Relaxed structures: P63/mmc BN(0001) on P63/m Si3N4(0001)

9 cells of BN(0001) on 1 of Si3N4(0001), with [2-1-10] along [11-20]; the film is strained by +1.2% and +1.2% in the plane and +0.5% along its normal. The learned potential PET-MAD placed the film on the substrate, for up to three pairs of terminations. DFT then relaxed up to 6 Å on each side of the interface, with the rest of the substrate held and the rest of the film rigid, and the same atoms of each slab alone.

The interface (54 B, 106 N and 39 Si atoms), relaxed in r2SCAN+rVV10:
199
Lattice="7.5971 0 0 -3.7985 6.5793 0 0 0 50.4" pbc="T T F"
N -0.004 4.39 6.995
N 5.223 0.261 7.188
N 1.411 1.934 7.194
N 4.756 4.396 7.191
Si 0.042 2.711 7.461
Si -1.481 5.187 7.463
Si 1.431 5.266 7.458
Si 5.189 1.179 8.592
Si 2.226 1.498 8.594
Si 3.978 3.906 8.595
N 3.799 2.194 8.65
N -1.04 2.274 8.691
N 2.345 4.546 8.692
N -1.315 6.343 8.693
N 5.251 0.237 10.113
N 1.377 1.915 10.114
N -0.002 4.386 10.111
N 4.764 4.431 10.114
Si -0.185 2.654 10.165
Si 1.59 5.095 10.167
Si -1.41 5.412 10.167
Si 5.178 1.157 11.576
Si 2.211 1.518 11.576
N -1.023 2.185 11.59
N 3.799 2.193 11.58
Si 4.006 3.905 11.576
N 2.416 4.599 11.59
N -1.394 6.373 11.591
N 5.205 0.201 13.032
N 1.37 1.972 13.032
Si -0.215 2.672 13.032
N 0 4.386 13.032
N 4.821 4.407 13.032
Si 1.592 5.057 13.032
Si -1.377 5.43 13.032
Si 5.176 1.149 14.484
Si 2.206 1.522 14.484
N -1.022 2.172 14.484
N 3.799 2.193 14.484
Si 4.014 3.907 14.484
N 2.428 4.608 14.484
N -1.406 6.378 14.484
N 5.205 0.201 15.935
N 1.37 1.972 15.935
Si -0.215 2.672 15.935
N 0 4.386 15.935
N 4.821 4.407 15.935
Si 1.592 5.057 15.935
Si -1.377 5.43 15.935
Si 5.176 1.149 17.386
Si 2.206 1.522 17.386
N -1.022 2.172 17.386
N 3.799 2.193 17.386
Si 4.014 3.907 17.386
N 2.428 4.608 17.386
N -1.406 6.378 17.386
N 5.205 0.201 18.838
N 1.37 1.972 18.838
Si -0.215 2.672 18.838
N 0 4.386 18.838
N 4.821 4.407 18.838
Si 1.592 5.057 18.838
Si -1.377 5.43 18.838
Si 5.176 1.149 20.299
Si 2.206 1.522 20.298
N -1.019 2.172 20.286
N 3.799 2.193 20.297
Si 4.014 3.908 20.298
N 2.428 4.611 20.286
N -1.408 6.376 20.286
Si -0.198 2.666 21.724
N 0.001 4.386 21.733
Si 1.59 5.074 21.724
Si -1.389 5.418 21.724
N 5.211 0.216 21.758
N 1.382 1.959 21.758
N 4.806 4.404 21.758
Si 5.172 1.169 23.243
Si 2.228 1.516 23.242
N -1.035 2.192 23.176
Si 4.001 3.893 23.243
N 2.419 4.585 23.175
N -1.379 6.38 23.176
N 3.8 2.193 23.251
Si -0.092 2.649 24.516
N 0.003 4.385 24.482
Si 1.553 5.172 24.516
Si -1.453 5.335 24.516
N 5.238 0.227 24.637
N 1.381 1.93 24.637
N 4.784 4.419 24.637
B 0.004 4.386 26.157
B 5.106 0.129 26.323
B 1.364 2.094 26.323
B 4.936 4.354 26.324
N -0.071 2.863 26.364
N 1.36 5.082 26.364
N -1.277 5.212 26.364
B 2.543 0.056 26.817
N 3.799 0.74 26.786
B 3.802 2.192 26.85
B 6.282 2.171 26.816
N 2.546 2.921 26.785
N 5.061 2.916 26.785
B 2.581 4.35 26.816
B 0.003 0 26.915
N 1.273 0.714 26.896
N 6.347 0.742 26.895
N 3.786 5.122 26.896
N 0.028 0 30.006
N 5.093 -0.001 30.005
B 1.293 0.732 29.998
B 3.828 0.73 29.995
B 6.359 0.73 29.998
N -1.237 2.194 29.992
N 1.294 2.193 30.006
N 3.826 2.193 29.995
B 0.03 2.923 29.996
B 2.56 2.923 29.996
B 5.092 2.925 29.995
N -2.504 4.386 30.004
N 0.028 4.386 29.973
N 2.559 4.386 29.994
B -1.24 5.117 29.995
B 1.295 5.119 29.996
B 3.828 5.117 29.998
N -1.238 6.578 29.993
N 1.292 0.73 33.253
N 3.824 0.73 33.253
N 6.357 0.73 33.253
B -1.24 2.192 33.253
B 1.292 2.192 33.253
B 3.824 2.192 33.253
N 0.026 2.923 33.253
N 2.558 2.923 33.253
N 5.091 2.923 33.253
B -2.506 4.385 33.253
B 0.026 4.385 33.253
B 2.558 4.385 33.253
N -1.24 5.116 33.253
N 1.292 5.116 33.253
N 3.824 5.116 33.253
B -3.773 6.578 33.253
B -1.24 6.578 33.253
B 1.292 6.578 33.253
B 1.292 0.73 36.506
B 3.824 0.73 36.506
B 6.357 0.73 36.506
N -1.24 2.192 36.506
N 1.292 2.192 36.506
N 3.824 2.192 36.506
B 0.026 2.923 36.506
B 2.558 2.923 36.506
B 5.091 2.923 36.506
N -2.506 4.385 36.506
N 0.026 4.385 36.506
N 2.558 4.385 36.506
B -1.24 5.116 36.506
B 1.292 5.116 36.506
B 3.824 5.116 36.506
N -3.773 6.578 36.506
N -1.24 6.578 36.506
N 1.292 6.578 36.506
N 1.291 0.726 39.889
N 3.823 0.726 39.889
N 6.356 0.726 39.889
B -1.241 2.188 39.889
B 1.292 2.188 39.889
B 3.824 2.188 39.889
N 0.025 2.919 39.889
N 2.557 2.919 39.889
N 5.09 2.919 39.889
B -2.507 4.381 39.889
B 0.025 4.381 39.889
B 2.558 4.381 39.889
N -1.241 5.112 39.889
N 1.291 5.112 39.889
N 3.824 5.112 39.889
B -3.773 6.574 39.889
B -1.241 6.574 39.889
B 1.292 6.574 39.889
B 1.306 0.73 43.241
B 3.838 0.73 43.241
B 6.371 0.73 43.241
N -1.227 2.192 43.241
N 1.306 2.192 43.241
N 3.838 2.192 43.241
B 0.04 2.923 43.241
B 2.572 2.923 43.241
B 5.104 2.923 43.241
N -2.493 4.385 43.241
N 0.04 4.385 43.241
N 2.572 4.385 43.241
B -1.226 5.116 43.241
B 1.306 5.116 43.241
B 3.838 5.116 43.241
N -3.759 6.578 43.241
N -1.227 6.578 43.241
N 1.306 6.578 43.241

The strained slab of P63/mmc BN(0001) alone (54 B and 54 N atoms), relaxed in r2SCAN+rVV10:
108
Lattice="7.5971 0 0 -3.7985 6.5793 0 0 0 30.24" pbc="T T F"
B 0.044 0.005 6.758
B 2.576 0.005 6.758
B 5.109 0.005 6.758
N 1.31 0.736 6.757
N 3.842 0.736 6.757
N 6.375 0.736 6.757
B -1.222 2.198 6.759
B 1.31 2.198 6.758
B 3.843 2.198 6.758
N 0.044 2.929 6.757
N 2.576 2.929 6.757
N 5.109 2.929 6.757
B -2.488 4.391 6.759
B 0.044 4.391 6.758
B 2.576 4.391 6.758
N -1.222 5.122 6.757
N 1.31 5.122 6.757
N 3.842 5.122 6.757
N 0.039 0.001 10.111
N 2.571 0.001 10.111
N 5.104 0.001 10.111
B 1.305 0.732 10.111
B 3.838 0.732 10.11
B 6.37 0.732 10.11
N -1.226 2.194 10.111
N 1.306 2.194 10.111
N 3.839 2.194 10.11
B 0.04 2.925 10.11
B 2.572 2.925 10.11
B 5.105 2.925 10.11
N -2.493 4.387 10.11
N 0.039 4.387 10.111
N 2.572 4.387 10.111
B -1.227 5.118 10.11
B 1.306 5.118 10.11
B 3.838 5.118 10.11
B 0.031 0.008 13.495
B 2.563 0.008 13.495
B 5.096 0.008 13.495
N 1.297 0.739 13.495
N 3.83 0.739 13.495
N 6.362 0.739 13.495
B -1.235 2.201 13.495
B 1.297 2.201 13.495
B 3.83 2.201 13.495
N 0.031 2.932 13.495
N 2.563 2.932 13.495
N 5.096 2.932 13.495
B -2.501 4.394 13.495
B 0.031 4.394 13.495
B 2.564 4.394 13.495
N -1.235 5.125 13.495
N 1.297 5.125 13.495
N 3.83 5.125 13.495
N 0.031 0.008 16.748
N 2.563 0.008 16.748
N 5.096 0.008 16.748
B 1.297 0.739 16.748
B 3.83 0.739 16.748
B 6.362 0.739 16.748
N -1.235 2.201 16.748
N 1.297 2.201 16.748
N 3.83 2.201 16.748
B 0.031 2.932 16.748
B 2.563 2.932 16.748
B 5.096 2.932 16.748
N -2.501 4.394 16.748
N 0.031 4.394 16.748
N 2.564 4.394 16.748
B -1.235 5.125 16.748
B 1.297 5.125 16.748
B 3.83 5.125 16.748
B 0.031 0.003 20.131
B 2.563 0.003 20.131
B 5.095 0.003 20.131
N 1.297 0.735 20.131
N 3.829 0.735 20.131
N 6.361 0.735 20.131
B -1.235 2.196 20.131
B 1.297 2.196 20.131
B 3.829 2.196 20.131
N 0.03 2.928 20.131
N 2.563 2.928 20.131
N 5.095 2.928 20.131
B -2.502 4.39 20.131
B 0.031 4.39 20.131
B 2.563 4.39 20.131
N -1.236 5.121 20.131
N 1.297 5.121 20.131
N 3.829 5.121 20.131
N 0.045 0.007 23.483
N 2.577 0.007 23.483
N 5.11 0.007 23.483
B 1.311 0.738 23.483
B 3.844 0.738 23.483
B 6.376 0.738 23.483
N -1.221 2.2 23.483
N 1.311 2.2 23.483
N 3.843 2.2 23.483
B 0.045 2.932 23.483
B 2.577 2.932 23.483
B 5.11 2.932 23.483
N -2.487 4.394 23.483
N 0.045 4.394 23.483
N 2.577 4.394 23.483
B -1.221 5.125 23.483
B 1.311 5.125 23.483
B 3.844 5.125 23.483
